Relaxed surfaces of HfSi (I41/amd)

Miller indices refer to the conventional cell with roughly a = 3.7 Å, c = 19.6 Å. A slab's termination, or an adsorbate's site, needn't be the most stable one. Unless it was free, the lattice is the bulk crystal's, which may come from another functional.

A (112) slab (16 Hf and 16 Si atoms), relaxed in r2SCAN:
32
Lattice="5.2468 0 0 0 10.1559 0 0 0 23.4721" pbc="T T F"
Si 4.54 1.673 7.381
Si 3.33 6.751 7.381
Hf 1.971 2.208 7.819
Hf 0.653 7.286 7.819
Si 1.966 4.87 8.07
Si 0.658 9.948 8.07
Hf 4.58 4.256 8.254
Hf 3.29 9.333 8.254
Si 1.93 0.88 10.069
Si 0.693 5.958 10.069
Hf 4.57 1.545 10.183
Hf 3.3 6.623 10.183
Hf 1.972 3.53 10.701
Hf 0.652 8.608 10.701
Si 4.587 4.143 10.91
Si 3.283 9.221 10.91
Si 4.587 0.258 12.562
Si 3.283 5.336 12.562
Hf 1.972 0.87 12.771
Hf 0.652 5.948 12.771
Hf 4.57 2.856 13.289
Hf 3.3 7.933 13.289
Si 1.93 3.52 13.403
Si 0.693 8.598 13.403
Hf 4.58 0.145 15.218
Hf 3.29 5.223 15.218
Si 0.658 4.609 15.402
Si 1.966 9.687 15.402
Hf 1.971 2.193 15.653
Hf 0.653 7.27 15.653
Si 4.54 2.727 16.091
Si 3.33 7.805 16.091

A (112) slab with H added as an adsorbate (1 H, 32 Hf and 32 Si atoms), relaxed in r2SCAN with the first 32 atoms held:
65
Lattice="-10.4936 0 0 -5.2468 -10.1559 0 0 0 23.4721" pbc="T T F"
Si -11.2 -8.483 6.131
Si -5.953 -8.483 6.131
Si -7.164 -3.405 6.131
Si -1.917 -3.405 6.131
Hf -13.77 -7.948 6.569
Hf -8.523 -7.948 6.569
Hf -9.841 -2.87 6.569
Hf -4.594 -2.87 6.569
Si -8.528 -5.286 6.82
Si -3.281 -5.286 6.82
Si -9.836 -0.208 6.82
Si -4.589 -0.208 6.82
Hf -11.16 -5.9 7.004
Hf -5.913 -5.9 7.004
Hf -7.204 -0.822 7.004
Hf -1.957 -0.822 7.004
Si -13.81 -9.275 8.819
Si -8.563 -9.275 8.819
Si -9.801 -4.198 8.819
Si -4.554 -4.198 8.819
Hf -11.17 -8.611 8.933
Hf -5.923 -8.611 8.933
Hf -7.194 -3.533 8.933
Hf -1.947 -3.533 8.933
Hf -13.769 -6.626 9.451
Hf -8.522 -6.626 9.451
Hf -9.842 -1.548 9.451
Hf -4.595 -1.548 9.451
Si -11.153 -6.013 9.66
Si -5.907 -6.013 9.66
Si -7.21 -0.935 9.66
Si -1.964 -0.935 9.66
Si -11.156 -9.896 11.309
Si -5.906 -9.9 11.327
Si -12.457 -4.822 11.309
Si -7.211 -4.824 11.317
Hf -13.772 -9.282 11.523
Hf -8.518 -9.294 11.527
Hf -9.839 -4.215 11.528
Hf -4.596 -4.211 11.512
Hf -11.17 -7.304 12.037
Hf -5.925 -7.3 12.047
Hf -7.204 -2.22 12.037
Hf -1.947 -2.229 12.037
Si -13.809 -6.638 12.148
Si -9.807 -1.571 12.147
Si -4.566 -1.575 12.134
Si -8.559 -6.645 12.168
Hf -11.18 -10.015 13.961
Hf -5.947 -9.99 14.007
Hf -12.439 -4.933 13.962
Hf -7.202 -4.938 13.978
Si -3.341 -0.545 14.032
Si -4.567 -5.526 14.107
Si -8.553 -0.473 14.139
Si -9.828 -5.547 14.16
Hf -13.772 -7.961 14.396
Hf -8.49 -7.993 14.421
Hf -9.86 -2.881 14.401
Hf -4.615 -2.891 14.397
Si -11.19 -7.425 14.84
Si -7.18 -2.351 14.841
Si -5.906 -7.335 14.855
Si -1.946 -2.355 14.856
H -7.302 -9.309 15.276

A (112) slab with H added as an adsorbate (1 H, 32 Hf and 32 Si atoms), relaxed in r2SCAN with the first 32 atoms held:
65
Lattice="-10.4936 0 0 -5.2468 -10.1559 0 0 0 23.4721" pbc="T T F"
Si -11.2 -8.483 6.131
Si -5.953 -8.483 6.131
Si -7.164 -3.405 6.131
Si -1.917 -3.405 6.131
Hf -13.77 -7.948 6.569
Hf -8.523 -7.948 6.569
Hf -9.841 -2.87 6.569
Hf -4.594 -2.87 6.569
Si -8.528 -5.286 6.82
Si -3.281 -5.286 6.82
Si -9.836 -0.208 6.82
Si -4.589 -0.208 6.82
Hf -11.16 -5.9 7.004
Hf -5.913 -5.9 7.004
Hf -7.204 -0.822 7.004
Hf -1.957 -0.822 7.004
Si -13.81 -9.275 8.819
Si -8.563 -9.275 8.819
Si -9.801 -4.198 8.819
Si -4.554 -4.198 8.819
Hf -11.17 -8.611 8.933
Hf -5.923 -8.611 8.933
Hf -7.194 -3.533 8.933
Hf -1.947 -3.533 8.933
Hf -13.769 -6.626 9.451
Hf -8.522 -6.626 9.451
Hf -9.842 -1.548 9.451
Hf -4.595 -1.548 9.451
Si -11.153 -6.013 9.66
Si -5.907 -6.013 9.66
Si -7.21 -0.935 9.66
Si -1.964 -0.935 9.66
Si -11.151 -9.896 11.31
Si -5.901 -9.897 11.313
Si -12.456 -4.82 11.304
Si -7.205 -4.815 11.315
Hf -13.766 -9.288 11.521
Hf -8.518 -9.283 11.514
Hf -9.836 -4.205 11.524
Hf -4.594 -4.21 11.522
Hf -11.167 -7.298 12.035
Hf -5.917 -7.3 12.035
Hf -7.207 -2.22 12.04
Si -13.806 -6.64 12.148
Hf -1.952 -2.219 12.057
Si -4.558 -1.57 12.15
Si -8.555 -6.634 12.152
Si -9.806 -1.555 12.17
Hf -12.413 -4.966 13.939
Hf -11.151 -10.013 13.961
Hf -5.899 -10.008 13.972
Hf -7.185 -4.94 13.971
Si -9.809 -5.556 14.146
Si -4.559 -5.542 14.138
Si -3.27 -0.432 14.053
Si -8.516 -0.476 14.151
Hf -13.751 -7.968 14.396
Hf -8.5 -7.959 14.404
Hf -9.813 -2.896 14.425
Hf -4.552 -2.874 14.429
Si -11.179 -7.434 14.841
Si -5.931 -7.418 14.841
Si -7.13 -2.358 14.838
Si -1.867 -2.33 14.859
H -3.105 -2.543 15.88

A (112) slab with H added as an adsorbate (1 H, 32 Hf and 32 Si atoms), relaxed in r2SCAN with the first 32 atoms held:
65
Lattice="-10.4936 0 0 -5.2468 -10.1559 0 0 0 23.4721" pbc="T T F"
Si -11.2 -8.483 6.131
Si -5.953 -8.483 6.131
Si -7.164 -3.405 6.131
Si -1.917 -3.405 6.131
Hf -13.77 -7.948 6.569
Hf -8.523 -7.948 6.569
Hf -9.841 -2.87 6.569
Hf -4.594 -2.87 6.569
Si -8.528 -5.286 6.82
Si -3.281 -5.286 6.82
Si -9.836 -0.208 6.82
Si -4.589 -0.208 6.82
Hf -11.16 -5.9 7.004
Hf -5.913 -5.9 7.004
Hf -7.204 -0.822 7.004
Hf -1.957 -0.822 7.004
Si -13.81 -9.275 8.819
Si -8.563 -9.275 8.819
Si -9.801 -4.198 8.819
Si -4.554 -4.198 8.819
Hf -11.17 -8.611 8.933
Hf -5.923 -8.611 8.933
Hf -7.194 -3.533 8.933
Hf -1.947 -3.533 8.933
Hf -13.769 -6.626 9.451
Hf -8.522 -6.626 9.451
Hf -9.842 -1.548 9.451
Hf -4.595 -1.548 9.451
Si -11.153 -6.013 9.66
Si -5.907 -6.013 9.66
Si -7.21 -0.935 9.66
Si -1.964 -0.935 9.66
Si -11.155 -9.893 11.31
Si -5.908 -9.895 11.31
Si -12.462 -4.828 11.316
Si -7.212 -4.817 11.311
Hf -13.769 -9.29 11.515
Hf -8.525 -9.284 11.519
Hf -9.846 -4.206 11.522
Hf -4.593 -4.214 11.527
Hf -11.158 -7.301 12.029
Hf -5.923 -7.3 12.03
Hf -7.198 -2.22 12.036
Hf -1.95 -2.225 12.037
Si -13.801 -6.644 12.203
Si -8.559 -6.629 12.153
Si -9.806 -1.555 12.156
Si -4.559 -1.557 12.154
Hf -11.154 -10.009 13.959
Hf -5.925 -10.002 13.959
Hf -12.444 -4.92 13.976
Hf -7.204 -4.93 13.967
Si -9.831 -5.548 14.14
Si -4.593 -5.541 14.139
Si -8.529 -0.473 14.124
Si -3.283 -0.469 14.146
Hf -8.526 -7.965 14.408
Hf -9.844 -2.887 14.404
Hf -4.594 -2.884 14.408
Hf -13.783 -7.968 14.59
Si -11.186 -7.403 14.826
Si -5.985 -7.393 14.824
Si -7.161 -2.338 14.836
Si -1.914 -2.338 14.844
H -13.995 -7.822 16.429

A (112) slab with N added as an adsorbate (32 Hf, 1 N and 32 Si atoms), relaxed in r2SCAN with the first 32 atoms held:
65
Lattice="-10.4936 0 0 -5.2468 -10.1559 0 0 0 23.4721" pbc="T T F"
Si -11.2 -8.483 6.131
Si -5.953 -8.483 6.131
Si -7.164 -3.405 6.131
Si -1.917 -3.405 6.131
Hf -13.77 -7.948 6.569
Hf -8.523 -7.948 6.569
Hf -9.841 -2.87 6.569
Hf -4.594 -2.87 6.569
Si -8.528 -5.286 6.82
Si -3.281 -5.286 6.82
Si -9.836 -0.208 6.82
Si -4.589 -0.208 6.82
Hf -11.16 -5.9 7.004
Hf -5.913 -5.9 7.004
Hf -7.204 -0.822 7.004
Hf -1.957 -0.822 7.004
Si -13.81 -9.275 8.819
Si -8.563 -9.275 8.819
Si -9.801 -4.198 8.819
Si -4.554 -4.198 8.819
Hf -11.17 -8.611 8.933
Hf -5.923 -8.611 8.933
Hf -7.194 -3.533 8.933
Hf -1.947 -3.533 8.933
Hf -13.769 -6.626 9.451
Hf -8.522 -6.626 9.451
Hf -9.842 -1.548 9.451
Hf -4.595 -1.548 9.451
Si -11.153 -6.013 9.66
Si -5.907 -6.013 9.66
Si -7.21 -0.935 9.66
Si -1.964 -0.935 9.66
Si -11.15 -9.904 11.302
Si -5.906 -9.894 11.313
Si -12.454 -4.836 11.349
Si -7.214 -4.814 11.299
Hf -13.765 -9.292 11.511
Hf -8.519 -9.292 11.527
Hf -9.846 -4.208 11.516
Hf -4.593 -4.2 11.501
Hf -11.162 -7.315 12.03
Hf -5.927 -7.298 12.031
Hf -7.2 -2.217 12.031
Hf -1.944 -2.22 12.044
Si -4.554 -1.563 12.148
Si -13.8 -6.649 12.189
Si -8.565 -6.634 12.153
Si -9.802 -1.559 12.155
Hf -11.149 -10.044 13.94
Hf -7.207 -4.916 13.946
Hf -5.928 -10.005 13.97
Si -4.658 -5.521 14.026
Si -9.787 -5.548 14.076
Hf -12.464 -5.013 14.124
Si -8.534 -0.48 14.136
Si -3.284 -0.478 14.152
Hf -8.497 -7.969 14.421
Hf -9.854 -2.896 14.388
Hf -4.6 -2.888 14.402
Hf -13.728 -7.91 14.517
Si -5.951 -7.412 14.839
Si -7.168 -2.346 14.845
Si -11.059 -7.493 14.92
Si -1.923 -2.36 14.859
N -12.478 -6.621 15.478

A (110) slab (16 Hf and 16 Si atoms), relaxed in r2SCAN:
32
Lattice="5.2468 0 0 -2.6234 9.8112 0 0 0 24.1819" pbc="T T F"
Si 0.717 5.696 7.38
Si -2.028 9.021 7.38
Hf 3.266 6.368 7.65
Hf 0.669 8.349 7.65
Si 1.989 0.831 8.534
Si -0.677 4.074 8.534
Hf 4.612 1.363 8.851
Hf 1.947 3.542 8.851
Hf 0.671 6.336 10.131
Hf -1.983 8.381 10.131
Si 3.309 5.662 10.169
Si 0.626 9.055 10.169
Si 4.592 0.787 11.439
Hf 1.961 1.423 11.382
Hf -0.65 3.482 11.382
Si 1.966 4.119 11.439
Si 0.657 5.692 12.743
Si -1.969 9.025 12.743
Hf 3.273 6.329 12.8
Hf 0.662 8.388 12.8
Si 1.998 0.756 14.013
Si -0.686 4.15 14.013
Hf 4.606 1.43 14.051
Hf 1.952 3.476 14.051
Hf 0.677 6.269 15.331
Hf -1.988 8.448 15.331
Si 3.3 5.737 15.647
Si 0.635 8.98 15.647
Hf 1.955 1.462 16.532
Hf -0.643 3.443 16.532
Si 4.652 0.791 16.801
Si 1.907 4.115 16.801

A (110) slab with H added as an adsorbate (1 H, 32 Hf and 32 Si atoms), relaxed in r2SCAN with the first 32 atoms held:
65
Lattice="2.6234 9.8112 0 -10.4936 0 0 0 0 24.1819" pbc="T T F"
Si -4.53 5.696 6.13
Si 0.717 5.696 6.13
Si -7.275 9.021 6.13
Si -2.028 9.021 6.13
Hf -7.227 6.368 6.4
Hf -1.98 6.368 6.4
Hf -4.578 8.349 6.4
Hf 0.669 8.349 6.4
Si -8.505 0.831 7.284
Si -3.258 0.831 7.284
Si -5.924 4.074 7.284
Si -0.677 4.074 7.284
Hf -5.882 1.363 7.601
Hf -0.635 1.363 7.601
Hf -8.547 3.542 7.601
Hf -3.3 3.542 7.601
Si -7.184 5.662 8.919
Si -1.937 5.662 8.919
Hf -4.576 6.336 8.881
Hf 0.671 6.336 8.881
Hf -7.229 8.381 8.881
Hf -1.983 8.381 8.881
Si -4.621 9.055 8.919
Si 0.626 9.055 8.919
Hf -8.532 1.423 10.132
Hf -3.285 1.423 10.132
Hf -5.896 3.482 10.132
Hf -0.65 3.482 10.132
Si -5.902 0.787 10.189
Si -0.655 0.787 10.189
Si -8.527 4.119 10.189
Si -3.28 4.119 10.189
Si -4.585 5.696 11.494
Si 0.66 5.687 11.496
Hf -7.215 6.329 11.537
Hf 0.657 8.388 11.537
Si -7.218 9.03 11.495
Si -1.973 9.02 11.494
Hf -1.966 6.321 11.558
Hf -4.592 8.395 11.558
Si -8.5 0.764 12.786
Si -3.25 0.755 12.754
Hf -5.889 1.435 12.802
Hf -0.64 1.424 12.808
Hf -8.542 3.482 12.809
Hf -3.293 3.469 12.802
Si -5.932 4.15 12.754
Si -0.683 4.14 12.786
Hf -4.547 6.262 14.084
Hf 0.69 6.256 14.083
Hf -7.246 8.459 14.08
Hf -2.01 8.453 14.084
Si -7.159 5.763 14.349
Si -1.926 5.737 14.407
Si -4.631 8.975 14.407
Si 0.603 8.952 14.352
Hf -3.308 1.449 15.275
Hf -8.591 1.491 15.321
Hf -0.592 3.411 15.321
Hf -5.878 3.457 15.275
Si -0.666 0.681 15.535
Si -5.867 0.79 15.548
Si -3.317 4.113 15.548
Si -8.515 4.223 15.535
H -9.823 2.472 16.475

A (110) slab with H added as an adsorbate (1 H, 32 Hf and 32 Si atoms), relaxed in r2SCAN with the first 32 atoms held:
65
Lattice="2.6234 9.8112 0 -10.4936 0 0 0 0 24.1819" pbc="T T F"
Si -4.53 5.696 6.13
Si 0.717 5.696 6.13
Si -7.275 9.021 6.13
Si -2.028 9.021 6.13
Hf -7.227 6.368 6.4
Hf -1.98 6.368 6.4
Hf -4.578 8.349 6.4
Hf 0.669 8.349 6.4
Si -8.505 0.831 7.284
Si -3.258 0.831 7.284
Si -5.924 4.074 7.284
Si -0.677 4.074 7.284
Hf -5.882 1.363 7.601
Hf -0.635 1.363 7.601
Hf -8.547 3.542 7.601
Hf -3.3 3.542 7.601
Si -7.184 5.662 8.919
Si -1.937 5.662 8.919
Hf -4.576 6.336 8.881
Hf 0.671 6.336 8.881
Hf -7.229 8.381 8.881
Hf -1.983 8.381 8.881
Si -4.621 9.055 8.919
Si 0.626 9.055 8.919
Hf -8.532 1.423 10.132
Hf -3.285 1.423 10.132
Hf -5.896 3.482 10.132
Hf -0.65 3.482 10.132
Si -5.902 0.787 10.189
Si -0.655 0.787 10.189
Si -8.527 4.119 10.189
Si -3.28 4.119 10.189
Si -4.585 5.693 11.495
Si 0.661 5.698 11.492
Hf -7.214 6.328 11.55
Hf -1.968 6.329 11.548
Hf 0.663 8.389 11.538
Si -7.211 9.025 11.493
Si -1.969 9.026 11.492
Hf -4.586 8.391 11.555
Si -8.496 0.751 12.78
Si -3.246 0.768 12.76
Hf -5.894 1.431 12.802
Hf -0.641 1.425 12.821
Hf -8.538 3.477 12.81
Hf -3.292 3.476 12.798
Si -5.927 4.146 12.765
Si -0.682 4.155 12.755
Hf -4.556 6.276 14.078
Hf 0.69 6.262 14.081
Hf -7.22 8.449 14.081
Hf -1.978 8.463 14.079
Si 0.649 8.971 14.304
Si -7.176 5.739 14.396
Si -1.933 5.758 14.399
Si -4.599 8.989 14.406
Hf -8.51 1.469 15.308
Hf -3.234 1.452 15.3
Hf -5.869 3.451 15.287
Hf -0.596 3.484 15.262
Si -3.299 4.119 15.536
Si -5.799 0.803 15.555
Si -0.547 0.762 15.574
Si -8.546 4.131 15.564
H -1.797 0.734 16.61

A (110) slab with N added as an adsorbate (32 Hf, 1 N and 32 Si atoms), relaxed in r2SCAN with the first 32 atoms held:
65
Lattice="2.6234 9.8112 0 -10.4936 0 0 0 0 24.1819" pbc="T T F"
Si -4.53 5.696 6.13
Si 0.717 5.696 6.13
Si -7.275 9.021 6.13
Si -2.028 9.021 6.13
Hf -7.227 6.368 6.4
Hf -1.98 6.368 6.4
Hf -4.578 8.349 6.4
Hf 0.669 8.349 6.4
Si -8.505 0.831 7.284
Si -3.258 0.831 7.284
Si -5.924 4.074 7.284
Si -0.677 4.074 7.284
Hf -5.882 1.363 7.601
Hf -0.635 1.363 7.601
Hf -8.547 3.542 7.601
Hf -3.3 3.542 7.601
Si -7.184 5.662 8.919
Si -1.937 5.662 8.919
Hf -4.576 6.336 8.881
Hf 0.671 6.336 8.881
Hf -7.229 8.381 8.881
Hf -1.983 8.381 8.881
Si -4.621 9.055 8.919
Si 0.626 9.055 8.919
Hf -8.532 1.423 10.132
Hf -3.285 1.423 10.132
Hf -5.896 3.482 10.132
Hf -0.65 3.482 10.132
Si -5.902 0.787 10.189
Si -0.655 0.787 10.189
Si -8.527 4.119 10.189
Si -3.28 4.119 10.189
Si -4.59 5.693 11.49
Si 0.654 5.689 11.495
Hf -7.221 6.327 11.544
Hf -4.582 8.394 11.548
Si -7.212 9.028 11.486
Si -1.96 9.034 11.498
Hf -1.973 6.329 11.556
Hf 0.667 8.394 11.558
Si -8.49 0.75 12.769
Si -3.253 0.762 12.81
Hf -5.888 1.423 12.8
Hf -0.641 1.422 12.803
Hf -8.542 3.477 12.806
Hf -3.306 3.474 12.8
Si -5.936 4.148 12.756
Si -0.688 4.138 12.776
Hf 0.684 6.249 14.085
Hf -4.569 6.283 14.071
Hf -7.227 8.413 14.053
Hf -1.989 8.453 14.087
Si -1.935 5.749 14.347
Si -7.196 5.709 14.37
Si -4.616 8.976 14.395
Si 0.633 8.952 14.407
Hf -5.949 3.418 15.245
Hf -8.493 1.459 15.301
Hf -3.218 1.525 15.435
Hf -0.68 3.406 15.369
Si -0.51 0.664 15.472
Si -3.422 4.256 15.522
Si -5.81 0.759 15.555
Si -8.592 4.107 15.57
N -2.423 3.137 16.456

A (110) slab with N added as an adsorbate (32 Hf, 1 N and 32 Si atoms), relaxed in r2SCAN with the first 32 atoms held:
65
Lattice="2.6234 9.8112 0 -10.4936 0 0 0 0 24.1819" pbc="T T F"
Si -4.53 5.696 6.13
Si 0.717 5.696 6.13
Si -7.275 9.021 6.13
Si -2.028 9.021 6.13
Hf -7.227 6.368 6.4
Hf -1.98 6.368 6.4
Hf -4.578 8.349 6.4
Hf 0.669 8.349 6.4
Si -8.505 0.831 7.284
Si -3.258 0.831 7.284
Si -5.924 4.074 7.284
Si -0.677 4.074 7.284
Hf -5.882 1.363 7.601
Hf -0.635 1.363 7.601
Hf -8.547 3.542 7.601
Hf -3.3 3.542 7.601
Si -7.184 5.662 8.919
Si -1.937 5.662 8.919
Hf -4.576 6.336 8.881
Hf 0.671 6.336 8.881
Hf -7.229 8.381 8.881
Hf -1.983 8.381 8.881
Si -4.621 9.055 8.919
Si 0.626 9.055 8.919
Hf -8.532 1.423 10.132
Hf -3.285 1.423 10.132
Hf -5.896 3.482 10.132
Hf -0.65 3.482 10.132
Si -5.902 0.787 10.189
Si -0.655 0.787 10.189
Si -8.527 4.119 10.189
Si -3.28 4.119 10.189
Si -4.587 5.696 11.489
Si 0.656 5.682 11.508
Hf -7.216 6.336 11.537
Hf 0.658 8.38 11.537
Si -7.215 9.035 11.508
Si -1.971 9.02 11.489
Hf -1.969 6.322 11.551
Hf -4.59 8.395 11.551
Si -8.486 0.77 12.777
Si -3.237 0.751 12.754
Hf -5.872 1.429 12.799
Hf -0.632 1.413 12.829
Hf -8.55 3.493 12.829
Hf -3.31 3.476 12.799
Si -0.696 4.136 12.777
Si -5.945 4.154 12.754
Hf 0.685 6.221 14.114
Hf -4.56 6.26 14.073
Hf -7.243 8.496 14.114
Hf -1.998 8.457 14.073
Si -7.162 5.767 14.331
Si 0.604 8.95 14.331
Si -1.953 5.749 14.404
Si -4.605 8.968 14.404
Hf -3.251 1.452 15.283
Hf -5.931 3.454 15.283
Hf -8.541 1.484 15.364
Hf -0.641 3.421 15.364
Si -5.812 0.78 15.542
Si -3.37 4.126 15.542
Si -0.649 0.694 15.618
Si -8.533 4.212 15.618
N 0.656 2.453 16.526
